Relaxed surfaces of Sr3Ga2O5I2 (I4/mmm)

Miller indices refer to the conventional cell with roughly a = 4.0 Å, c = 28.1 Å. A slab's termination, or an adsorbate's site, needn't be the most stable one. Unless it was free, the lattice is the bulk crystal's, which may come from another functional.

A (001) slab (2 Ga, 2 I, 5 O and 3 Sr atoms), relaxed in r2SCAN+rVV10:
12
Lattice="3.93 0 0 0 3.93 0 0 0 26.3428" pbc="T T F"
I 0 0 7.689
Sr 1.965 1.965 9.466
O 1.965 0 11.053
O 0 1.965 11.053
Ga 0 0 11.321
O 0 0 13.171
Sr 1.965 1.965 13.171
Ga 0 0 15.022
O 1.965 0 15.29
O 0 1.965 15.29
Sr 1.965 1.965 16.876
I 0 0 18.654

A (001) slab (4 Ga, 4 I, 10 O and 6 Sr atoms), relaxed in r2SCAN+rVV10 with the first 14 atoms held:
24
Lattice="3.93 0 0 0 3.93 0 0 0 40.4863" pbc="T T F"
O 0 0 13.171
Sr 1.965 1.965 13.171
Ga 0 0 15.022
O 1.965 0 15.29
O 0 1.965 15.29
Sr 1.965 1.965 16.874
I 0 0 18.643
I 1.965 1.965 21.843
Sr 0 0 23.612
O 1.965 0 25.196
O 0 1.965 25.196
Ga 1.965 1.965 25.464
Sr 0 0 27.315
O 1.965 1.965 27.315
I 0 0 7.689
Sr 1.965 1.965 9.466
O 1.965 0 11.053
O 0 1.965 11.053
Ga 0 0 11.321
Ga 1.965 1.965 29.166
O 1.965 0 29.434
O 0 1.965 29.434
Sr 0 0 31.02
I 1.965 1.965 32.797
